Relaxed structures: Fm-3m Pt(100) on R-3m B6O(0001)

10 cells of Pt(100) on 3 of B6O(0001), with [01-1] along [11-20]; the film is strained by +0.3% and −3.5% in the plane and +2.3% along its normal. The learned potential PET-MAD placed the film on the substrate, for up to three pairs of terminations. DFT then relaxed up to 6 Å on each side of the interface, with the rest of the substrate held and the rest of the film rigid, and the same atoms of each slab alone.

The interface (B144O24Pt60), relaxed in r2SCAN+rVV10:
228
Lattice="5.3727 0 0 -2.6864 13.9587 0 0 0 40.32" pbc="T T F"
B 1.87 1.081 6.826
B 3.5 1.081 6.825
B 2.687 2.494 6.827
B -0.817 5.734 6.826
B 0.814 5.734 6.825
B 0.001 7.147 6.827
B -1.873 10.387 6.825
B 1.869 10.387 6.826
B 2.687 11.8 6.827
O 0.001 3.103 7.571
O 2.687 7.756 7.571
O 0.001 12.409 7.571
B 1.258 2.377 7.784
B 4.118 2.378 7.779
B 0 4.554 7.78
B 1.431 7.031 7.779
B 3.945 7.03 7.784
B 2.687 9.207 7.78
B -1.255 11.684 7.779
B 1.258 11.683 7.784
B 0 13.86 7.78
B 1.257 0.728 8.441
B 4.118 0.726 8.438
B 2.686 3.203 8.441
B 1.432 5.379 8.438
B 3.944 5.381 8.441
B 0 7.856 8.441
B -1.255 10.032 8.438
B 1.258 10.034 8.441
B 2.686 12.509 8.441
O 0 0.001 8.731
O 2.687 4.654 8.731
O 0 9.307 8.731
B 2.688 0.533 9.473
B 1.805 2.061 9.473
B 3.569 2.062 9.472
B 0.001 5.186 9.473
B -0.881 6.714 9.473
B 0.882 6.715 9.472
B 2.688 9.839 9.473
B -1.804 11.368 9.472
B 1.805 11.367 9.473
B 0.89 2.588 10.781
B 4.483 2.588 10.781
B 0 4.13 10.781
B 1.796 7.241 10.781
B 3.576 7.241 10.781
B 2.686 8.783 10.781
B -0.89 11.894 10.781
B 0.89 11.894 10.781
B 0 13.435 10.781
O 0 0 11.612
O 2.686 4.653 11.612
O 0 9.306 11.612
B 0 1.472 11.838
B 1.412 3.917 11.838
B 3.961 3.917 11.838
B 2.686 6.125 11.838
B -1.275 8.57 11.838
B 1.275 8.57 11.838
B 0 10.778 11.838
B -1.412 13.223 11.838
B 1.412 13.223 11.838
B 2.686 0.079 12.485
B 1.412 2.287 12.485
B 3.961 2.287 12.485
B 0 4.732 12.485
B -1.275 6.94 12.485
B 1.275 6.94 12.485
B 2.686 9.385 12.485
B -1.412 11.593 12.485
B 1.412 11.593 12.485
O 2.686 1.551 12.711
O 0 6.204 12.711
O 2.686 10.857 12.711
B 0 2.074 13.543
B 0.89 3.616 13.543
B 4.483 3.616 13.543
B 2.686 6.727 13.543
B 1.796 8.269 13.543
B 3.576 8.269 13.543
B 0 11.38 13.543
B -0.89 12.922 13.543
B 0.89 12.922 13.543
B 0 1.028 14.867
B 1.796 4.139 14.867
B 3.576 4.139 14.867
B 2.686 5.681 14.867
B -0.89 8.792 14.867
B 0.89 8.792 14.867
B 0 10.334 14.867
B -1.796 13.445 14.867
B 1.796 13.445 14.867
O 2.686 1.551 15.698
O 0 6.204 15.698
O 2.686 10.857 15.698
B 1.412 0.815 15.925
B 3.961 0.815 15.925
B 2.686 3.023 15.925
B 1.275 5.468 15.925
B 4.098 5.468 15.925
B 0 7.676 15.925
B -1.412 10.121 15.925
B 1.412 10.121 15.925
B 2.686 12.329 15.925
B 0 1.63 16.571
B 1.275 3.838 16.571
B 4.098 3.838 16.571
B 2.686 6.283 16.571
B -1.412 8.491 16.571
B 1.412 8.491 16.571
B 0 10.936 16.571
B -1.275 13.144 16.571
B 1.275 13.144 16.571
O 0 3.102 16.798
O 2.686 7.755 16.798
O 0 12.408 16.798
B 0.89 0.508 17.636
B 4.479 0.51 17.642
B 2.688 3.623 17.623
B 1.802 5.169 17.608
B 3.578 5.168 17.617
B -0.001 8.287 17.626
B -0.893 9.823 17.634
B 0.892 9.822 17.635
B 2.685 12.926 17.63
B 2.681 2.564 18.941
B -0.869 5.705 18.916
B 0.893 5.712 18.901
B 0.009 7.24 18.94
B 1.795 1.033 18.969
B 3.564 1.034 18.978
B 1.798 10.345 18.972
B -1.797 10.351 18.971
B 2.682 11.885 18.962
O -0.01 3.101 19.667
O 2.706 7.757 19.758
O -0.006 12.435 19.819
B 0.019 4.557 19.927
B 1.25 2.385 19.98
B 4.101 2.387 20.008
B 1.436 7.027 19.98
B 3.972 7.013 20.004
B 2.692 9.22 20.047
B -1.27 11.686 20.036
B 1.26 11.681 20.034
B -0.014 13.904 20.096
B 1.44 5.382 20.547
B 2.678 3.228 20.594
B 3.997 5.358 20.593
B 0.01 7.819 20.644
B 2.676 12.508 20.636
B 1.238 0.777 20.671
B 4.091 0.779 20.693
O 2.709 4.678 20.713
B -1.268 10.038 20.671
B 1.269 10.03 20.677
O 5.353 0.021 20.827
O 0 9.291 20.834
B 0.088 5.074 21.634
B 0.892 6.65 21.624
B 1.728 2.223 21.701
B 3.542 2.208 21.737
B -0.841 6.625 21.662
B -1.825 11.383 21.705
B 1.803 11.381 21.707
B 2.642 0.685 21.781
B 2.688 9.836 21.77
Pt 1.039 3.764 23.149
Pt 3.786 3.66 23.419
Pt 3.966 0.831 23.506
Pt 1.241 0.888 23.51
Pt 1.278 6.607 23.619
Pt 3.893 6.61 23.596
Pt -1.446 9.314 23.56
Pt 1.253 9.324 23.614
Pt -1.389 12.107 23.576
Pt 1.236 12.085 23.551
Pt -0.125 2.35 25.477
Pt 2.541 2.376 25.488
Pt -0.112 5.07 25.489
Pt 2.568 5.088 25.513
Pt -0.105 7.952 25.624
Pt -0.092 10.723 25.615
Pt 2.596 10.747 25.625
Pt -0.085 13.532 25.602
Pt 2.598 13.552 25.579
Pt 2.589 7.93 25.651
Pt 1.228 3.75 27.542
Pt 3.918 3.742 27.539
Pt 1.242 1.008 27.562
Pt 3.93 0.998 27.579
Pt 1.241 6.505 27.567
Pt 3.933 6.506 27.566
Pt -1.444 9.338 27.61
Pt 1.24 9.338 27.61
Pt -1.436 12.157 27.58
Pt 1.25 12.157 27.587
Pt -0.101 2.366 29.572
Pt 2.585 2.366 29.572
Pt -0.101 5.158 29.572
Pt 2.585 5.158 29.572
Pt -0.101 7.95 29.572
Pt 2.585 7.95 29.572
Pt -0.101 10.742 29.572
Pt 2.585 10.742 29.572
Pt -0.101 13.533 29.572
Pt 2.585 13.533 29.572
Pt 1.242 0.97 31.578
Pt 3.928 0.97 31.578
Pt 1.242 3.762 31.578
Pt 3.928 3.762 31.578
Pt 1.242 6.554 31.578
Pt 3.928 6.554 31.578
Pt -1.445 9.346 31.578
Pt 1.242 9.346 31.578
Pt -1.445 12.137 31.578
Pt 1.242 12.137 31.578
Pt -0.101 2.368 33.535
Pt 2.586 2.368 33.535
Pt -0.101 5.16 33.535
Pt 2.586 5.16 33.535
Pt -0.101 7.952 33.535
Pt 2.586 7.952 33.535
Pt -0.101 10.744 33.535
Pt 2.586 10.744 33.535
Pt -0.101 13.535 33.535
Pt 2.586 13.535 33.535

The strained slab of Fm-3m Pt(100) alone (Pt60), relaxed in r2SCAN+rVV10:
60
Lattice="5.3727 0 0 -2.6864 13.9587 0 0 0 23.04" pbc="T T F"
Pt 1.252 0.987 6.56
Pt 3.938 0.986 6.561
Pt 1.252 3.779 6.561
Pt 3.938 3.778 6.56
Pt 1.252 6.57 6.561
Pt 3.938 6.57 6.561
Pt -1.435 9.362 6.561
Pt 1.252 9.362 6.561
Pt -1.435 12.154 6.561
Pt 1.252 12.153 6.561
Pt -0.091 2.382 8.518
Pt 2.595 2.382 8.518
Pt -0.091 5.173 8.518
Pt 2.595 5.173 8.518
Pt -0.091 7.965 8.518
Pt 2.595 7.965 8.518
Pt -0.091 10.757 8.519
Pt 2.595 10.757 8.519
Pt -0.091 13.549 8.518
Pt 2.595 13.549 8.518
Pt 1.252 0.984 10.512
Pt 3.938 0.984 10.512
Pt 1.252 3.776 10.512
Pt 3.939 3.776 10.512
Pt 1.252 6.567 10.512
Pt 3.939 6.567 10.512
Pt -1.434 9.359 10.512
Pt 1.252 9.359 10.512
Pt -1.434 12.151 10.512
Pt 1.252 12.151 10.512
Pt -0.091 2.378 12.519
Pt 2.595 2.378 12.519
Pt -0.091 5.17 12.519
Pt 2.595 5.17 12.519
Pt -0.091 7.962 12.519
Pt 2.595 7.962 12.519
Pt -0.091 10.753 12.519
Pt 2.596 10.753 12.519
Pt -0.091 13.545 12.519
Pt 2.596 13.545 12.519
Pt 1.252 0.982 14.525
Pt 3.938 0.982 14.525
Pt 1.252 3.774 14.525
Pt 3.938 3.774 14.525
Pt 1.252 6.566 14.525
Pt 3.938 6.566 14.525
Pt -1.434 9.357 14.525
Pt 1.252 9.357 14.525
Pt -1.434 12.149 14.525
Pt 1.252 12.149 14.525
Pt -0.09 2.38 16.482
Pt 2.596 2.38 16.482
Pt -0.09 5.172 16.482
Pt 2.596 5.172 16.482
Pt -0.09 7.963 16.482
Pt 2.596 7.963 16.482
Pt -0.09 10.755 16.482
Pt 2.596 10.755 16.482
Pt -0.09 13.547 16.482
Pt 2.596 13.547 16.482
